Relaxed structures from a DFT study of Nb on Mo's site beside N on S's site in free-standing monolayer 2H-MoS2

They can include metastable forms and reference structures, such as a clean host or a free molecule. Learned potentials proposed many of the starting structures, and made any amorphous part.

A slab (Mo35NNbS71, charge +1, net moment 1 μB), relaxed in rev-vdW-DF2:
108
Lattice="19.0201 0 0 -9.5101 16.4719 0 0 0 19" pbc="T T F"
S 0 1.882 7.801
S 3.173 1.825 8.031
S 15.847 1.826 8.03
S -1.597 4.613 8.001
S 1.597 4.614 8
S 4.761 4.575 8.043
S 14.259 4.575 8.043
S -3.174 7.337 8.038
S 3.174 7.337 8.038
S 0 7.351 8.018
S -1.587 10.078 8.042
S 1.587 10.078 8.041
S -3.158 12.809 8.049
S 0 12.813 8.048
S 3.158 12.809 8.048
S -7.872 15.532 8.028
S -4.72 15.543 8.041
S 4.721 15.543 8.041
S 7.872 15.531 8.027
S 6.347 1.833 8.056
S 9.51 1.833 8.06
S 12.673 1.833 8.056
S 7.926 4.577 8.059
S 11.094 4.577 8.059
S 6.346 7.322 8.055
S 9.51 7.317 8.06
S 12.675 7.322 8.055
S -4.753 10.062 8.05
S 4.753 10.062 8.05
S 7.924 10.064 8.058
S 11.096 10.065 8.058
S -6.325 12.796 8.056
S 6.325 12.796 8.055
S 9.51 12.811 8.055
S -1.577 15.559 8.053
S 1.577 15.559 8.053
Mo -1.513 2.754 9.526
Mo 1.513 2.756 9.527
Mo 6.349 0.001 9.621
Mo 9.51 0.001 9.627
Mo 12.671 0.001 9.621
Nb -0.001 0.071 9.574
Mo 4.737 2.739 9.607
Mo 7.925 2.748 9.629
Mo 11.095 2.748 9.629
Mo 14.283 2.739 9.607
Mo -3.168 5.499 9.594
Mo 0 5.51 9.568
Mo 3.169 5.5 9.594
Mo 6.335 5.491 9.622
Mo 9.51 5.489 9.63
Mo 12.685 5.491 9.622
Mo -4.753 8.234 9.619
Mo -1.582 8.244 9.604
Mo 1.581 8.245 9.604
Mo 4.753 8.234 9.619
Mo 7.927 8.236 9.628
Mo 11.093 8.236 9.628
Mo -6.331 10.973 9.624
Mo -3.168 10.981 9.619
Mo 0 10.982 9.615
Mo 3.168 10.981 9.618
Mo 6.331 10.973 9.624
Mo 9.51 10.982 9.625
Mo -7.91 13.72 9.614
Mo -4.74 13.72 9.619
Mo -1.578 13.726 9.622
Mo 1.578 13.726 9.621
Mo 4.74 13.72 9.619
Mo 7.91 13.72 9.614
Mo -6.304 16.461 9.602
Mo 6.305 16.462 9.601
N 0.001 1.86 10.468
S 3.101 1.831 11.137
S 15.919 1.832 11.137
S -1.559 4.563 11.13
S 1.56 4.564 11.13
S 6.327 1.833 11.186
S 9.51 1.831 11.199
S 12.694 1.833 11.186
S 4.735 4.572 11.176
S 7.918 4.578 11.197
S 11.102 4.578 11.197
S 14.285 4.572 11.176
S -3.157 7.32 11.176
S 0 7.318 11.165
S 3.157 7.32 11.176
S 6.336 7.32 11.193
S 9.51 7.319 11.199
S 12.684 7.32 11.193
S -4.747 10.059 11.192
S -1.583 10.065 11.183
S 1.583 10.065 11.183
S 4.747 10.059 11.192
S 7.922 10.068 11.195
S 11.098 10.068 11.195
S -6.328 12.805 11.186
S -3.16 12.808 11.192
S 0 12.806 11.191
S 3.16 12.808 11.192
S 6.327 12.805 11.185
S 9.51 12.821 11.185
S -7.89 15.566 11.164
S -4.736 15.551 11.187
S -1.583 15.556 11.194
S 1.583 15.556 11.194
S 4.737 15.551 11.186
S 7.889 15.565 11.164

A slab (Mo35NNbS71), relaxed in rev-vdW-DF2:
108
Lattice="19.0201 0 0 -9.5101 16.4719 0 0 0 19" pbc="T T F"
S 0 1.882 7.801
S 3.177 1.824 8.031
S 15.843 1.824 8.032
S -1.594 4.611 8.01
S 1.594 4.61 8.01
S 4.758 4.577 8.046
S 14.261 4.578 8.047
S -3.174 7.336 8.045
S 3.174 7.336 8.044
S 0 7.353 8.025
S -1.585 10.076 8.048
S 1.585 10.076 8.048
S -7.874 15.528 8.028
S -4.72 15.544 8.043
S 4.72 15.544 8.044
S 7.874 15.528 8.029
S 6.345 1.831 8.058
S 9.51 1.834 8.063
S 12.675 1.831 8.058
S 7.927 4.576 8.062
S 11.093 4.576 8.062
S 6.343 7.321 8.059
S 9.51 7.32 8.063
S 12.678 7.321 8.059
S -4.752 10.063 8.056
S 4.752 10.063 8.055
S 7.926 10.064 8.061
S 11.095 10.064 8.061
S -6.322 12.795 8.057
S -3.159 12.807 8.053
S 0 12.813 8.053
S 3.159 12.807 8.053
S 6.322 12.794 8.057
S 9.51 12.815 8.058
S -1.574 15.556 8.055
S 1.574 15.556 8.055
Mo -1.513 2.744 9.529
Mo 1.513 2.744 9.529
Mo 9.51 0.001 9.629
Nb 0 0.073 9.572
Mo 4.739 2.742 9.608
Mo 7.923 2.747 9.629
Mo 11.097 2.747 9.63
Mo 14.281 2.742 9.608
Mo -3.166 5.499 9.599
Mo 0 5.514 9.576
Mo 3.166 5.499 9.599
Mo 6.336 5.489 9.624
Mo 9.51 5.491 9.632
Mo 12.684 5.489 9.624
Mo -4.752 8.236 9.623
Mo -1.583 8.244 9.61
Mo 1.583 8.243 9.61
Mo 4.752 8.236 9.623
Mo 7.925 8.235 9.63
Mo 11.095 8.235 9.63
Mo -6.333 10.973 9.626
Mo -3.166 10.98 9.623
Mo 0 10.984 9.62
Mo 3.166 10.98 9.623
Mo 6.333 10.973 9.627
Mo 9.51 10.985 9.627
Mo -7.905 13.719 9.614
Mo -4.739 13.721 9.621
Mo -1.58 13.726 9.625
Mo 1.58 13.726 9.625
Mo 4.739 13.721 9.621
Mo 7.905 13.718 9.614
Mo -6.307 16.463 9.6
Mo -3.158 16.469 9.621
Mo 3.158 16.469 9.622
Mo 6.307 16.463 9.6
N 0 1.864 10.471
S 3.107 1.829 11.137
S 15.913 1.829 11.138
S -1.558 4.558 11.132
S 1.558 4.558 11.131
S 6.325 1.831 11.185
S 9.51 1.833 11.197
S 12.695 1.831 11.186
S 4.735 4.572 11.178
S 7.919 4.576 11.197
S 11.1 4.576 11.197
S 14.285 4.573 11.178
S -3.159 7.318 11.181
S 0 7.321 11.171
S 3.159 7.318 11.18
S 6.335 7.318 11.194
S 9.51 7.321 11.199
S 12.685 7.318 11.194
S -4.748 10.061 11.195
S -1.581 10.064 11.188
S 1.582 10.064 11.188
S 4.748 10.061 11.194
S 7.924 10.068 11.195
S 11.096 10.068 11.195
S -6.325 12.805 11.187
S -3.162 12.808 11.193
S 0 12.809 11.194
S 3.162 12.808 11.194
S 6.325 12.805 11.187
S 9.51 12.826 11.183
S -7.892 15.565 11.16
S -4.737 15.554 11.185
S -1.581 15.556 11.195
S 1.581 15.555 11.196
S 4.737 15.554 11.185
S 7.892 15.565 11.161

A slab (Mo35NNbS71, charge -1, net moment 1 μB), relaxed in rev-vdW-DF2:
108
Lattice="19.0201 0 0 -9.5101 16.4719 0 0 0 19" pbc="T T F"
S 0 1.876 7.801
S 3.172 1.829 8.019
S 15.848 1.829 8.021
S -1.593 4.602 8.005
S 1.592 4.602 8.004
S 4.758 4.578 8.044
S 14.262 4.578 8.045
S -3.172 7.331 8.045
S 0 7.346 8.028
S 3.172 7.332 8.045
S -7.885 15.529 8.007
S -4.731 15.547 8.038
S 4.731 15.547 8.039
S 7.884 15.529 8.008
S 6.342 1.83 8.053
S 9.51 1.832 8.063
S 12.679 1.83 8.054
S 7.926 4.575 8.062
S 11.094 4.575 8.063
S 6.34 7.322 8.061
S 9.51 7.32 8.066
S 12.68 7.322 8.061
S -4.751 10.064 8.058
S -1.584 10.074 8.051
S 1.585 10.074 8.051
S 4.751 10.065 8.058
S 7.924 10.065 8.063
S 11.096 10.065 8.063
S -6.327 12.799 8.052
S -3.162 12.808 8.054
S 0 12.813 8.056
S 3.162 12.808 8.055
S 6.327 12.799 8.052
S 9.51 12.81 8.053
S -1.578 15.555 8.055
S 1.578 15.555 8.056
Mo -1.509 2.736 9.524
Mo 1.509 2.736 9.524
Mo 9.51 -0.001 9.627
Nb 0 0.08 9.551
Mo 4.739 2.745 9.603
Mo 7.921 2.744 9.627
Mo 11.099 2.744 9.628
Mo 14.281 2.745 9.604
Mo -3.164 5.494 9.6
Mo 0 5.504 9.575
Mo 3.164 5.494 9.599
Mo 6.335 5.489 9.623
Mo 9.51 5.489 9.632
Mo 12.685 5.489 9.624
Mo -4.749 8.235 9.624
Mo -1.582 8.24 9.612
Mo 1.582 8.24 9.612
Mo 4.749 8.235 9.624
Mo 7.923 8.236 9.631
Mo 11.097 8.236 9.631
Mo -6.333 10.978 9.626
Mo -3.166 10.981 9.624
Mo 0 10.983 9.622
Mo 3.166 10.981 9.625
Mo 6.333 10.978 9.626
Mo 9.51 10.984 9.626
Mo -7.913 13.72 9.608
Mo -4.746 13.725 9.618
Mo -1.582 13.726 9.625
Mo 1.582 13.726 9.625
Mo 4.746 13.724 9.618
Mo 7.913 13.72 9.608
Mo -6.323 16.467 9.589
Mo -3.165 16.469 9.618
Mo 3.165 16.469 9.619
Mo 6.323 16.467 9.59
N 0 1.869 10.514
S 3.097 1.833 11.133
S 15.923 1.833 11.135
S -1.555 4.542 11.136
S 1.555 4.542 11.135
S 6.318 1.83 11.183
S 9.51 1.83 11.195
S 12.702 1.83 11.184
S 4.733 4.568 11.176
S 7.918 4.574 11.195
S 11.102 4.574 11.196
S 14.287 4.569 11.177
S -3.157 7.311 11.182
S 0 7.31 11.17
S 3.157 7.311 11.181
S 6.332 7.317 11.194
S 9.51 7.321 11.199
S 12.687 7.318 11.194
S -4.749 10.064 11.194
S -1.582 10.062 11.189
S 1.582 10.062 11.189
S 4.749 10.063 11.194
S 7.924 10.071 11.195
S 11.097 10.071 11.195
S -6.334 12.815 11.186
S -3.168 12.812 11.192
S 0 12.81 11.193
S 3.167 12.812 11.192
S 6.335 12.815 11.186
S 9.51 12.829 11.179
S -7.912 15.577 11.163
S -4.755 15.562 11.178
S -1.586 15.557 11.192
S 1.586 15.557 11.193
S 4.755 15.561 11.179
S 7.913 15.576 11.163

A slab (Mo35NNbS71, charge -2), relaxed in rev-vdW-DF2:
108
Lattice="19.0201 0 0 -9.5101 16.4719 0 0 0 19" pbc="T T F"
S 0.001 1.871 7.796
S 3.164 1.838 8.023
S 15.856 1.837 8.018
S -1.591 4.591 8.011
S 1.592 4.59 8.014
S 14.262 4.58 8.048
S 0 7.337 8.039
S -7.895 15.53 8
S 7.896 15.53 7.998
S -4.741 15.551 8.045
S 4.741 15.551 8.041
S 6.338 1.828 8.059
S 9.509 1.829 8.069
S 12.681 1.828 8.055
S 4.758 4.579 8.052
S 7.925 4.574 8.07
S 11.094 4.574 8.068
S -3.169 7.329 8.051
S 3.169 7.328 8.053
S 6.338 7.323 8.069
S 9.51 7.321 8.074
S 12.682 7.324 8.068
S -4.75 10.067 8.066
S -1.584 10.073 8.061
S 1.583 10.072 8.061
S 4.75 10.066 8.066
S 7.922 10.065 8.07
S 11.098 10.066 8.07
S -6.33 12.804 8.057
S -3.164 12.81 8.064
S -0.001 12.812 8.065
S 3.163 12.809 8.062
S 6.33 12.803 8.053
S 9.511 12.806 8.056
S -1.582 15.554 8.065
S 1.58 15.554 8.063
Nb 0 0.098 9.54
Mo -1.495 2.721 9.53
Mo 1.494 2.72 9.534
Mo 3.173 -0.001 9.59
Mo 15.847 -0.001 9.586
Mo 4.741 2.749 9.61
Mo 7.919 2.741 9.634
Mo 11.101 2.741 9.632
Mo 14.279 2.748 9.605
Mo -3.166 5.491 9.605
Mo 0 5.494 9.584
Mo 3.166 5.492 9.608
Mo 6.335 5.489 9.631
Mo 9.51 5.488 9.638
Mo 12.685 5.489 9.628
Mo -4.747 8.235 9.631
Mo -1.581 8.237 9.62
Mo 1.581 8.237 9.621
Mo 4.747 8.235 9.632
Mo 7.922 8.237 9.638
Mo 11.098 8.237 9.638
Mo -6.332 10.983 9.633
Mo -3.165 10.982 9.633
Mo 0 10.983 9.632
Mo 3.165 10.982 9.632
Mo 6.332 10.983 9.632
Mo 9.51 10.983 9.631
Mo -7.919 13.72 9.612
Mo -4.75 13.728 9.625
Mo -1.583 13.726 9.634
Mo 1.583 13.726 9.632
Mo 4.75 13.728 9.622
Mo 7.918 13.72 9.609
Mo -3.171 16.469 9.625
Mo 0 16.469 9.634
Mo 3.171 16.469 9.621
N -0.001 1.876 10.568
S 3.088 1.84 11.142
S 15.93 1.84 11.138
S -1.557 4.528 11.146
S 1.556 4.528 11.148
S 6.313 1.83 11.191
S 9.511 1.829 11.199
S 12.708 1.83 11.187
S 4.734 4.567 11.183
S 7.918 4.572 11.201
S 11.104 4.571 11.199
S 14.287 4.566 11.179
S -3.156 7.306 11.189
S 0 7.301 11.177
S 3.156 7.307 11.191
S 6.331 7.318 11.201
S 9.511 7.321 11.203
S 12.689 7.317 11.199
S -4.749 10.065 11.201
S -1.582 10.06 11.197
S 1.582 10.061 11.197
S 4.749 10.066 11.2
S 7.923 10.073 11.2
S 11.097 10.073 11.2
S -6.342 12.823 11.194
S -3.172 12.815 11.199
S 0.001 12.811 11.201
S 3.172 12.815 11.197
S 6.341 12.823 11.191
S 9.509 12.83 11.181
S -7.934 15.586 11.173
S -4.772 15.568 11.183
S -1.59 15.558 11.199
S 1.591 15.558 11.197
S 4.771 15.568 11.178
S 7.932 15.586 11.17
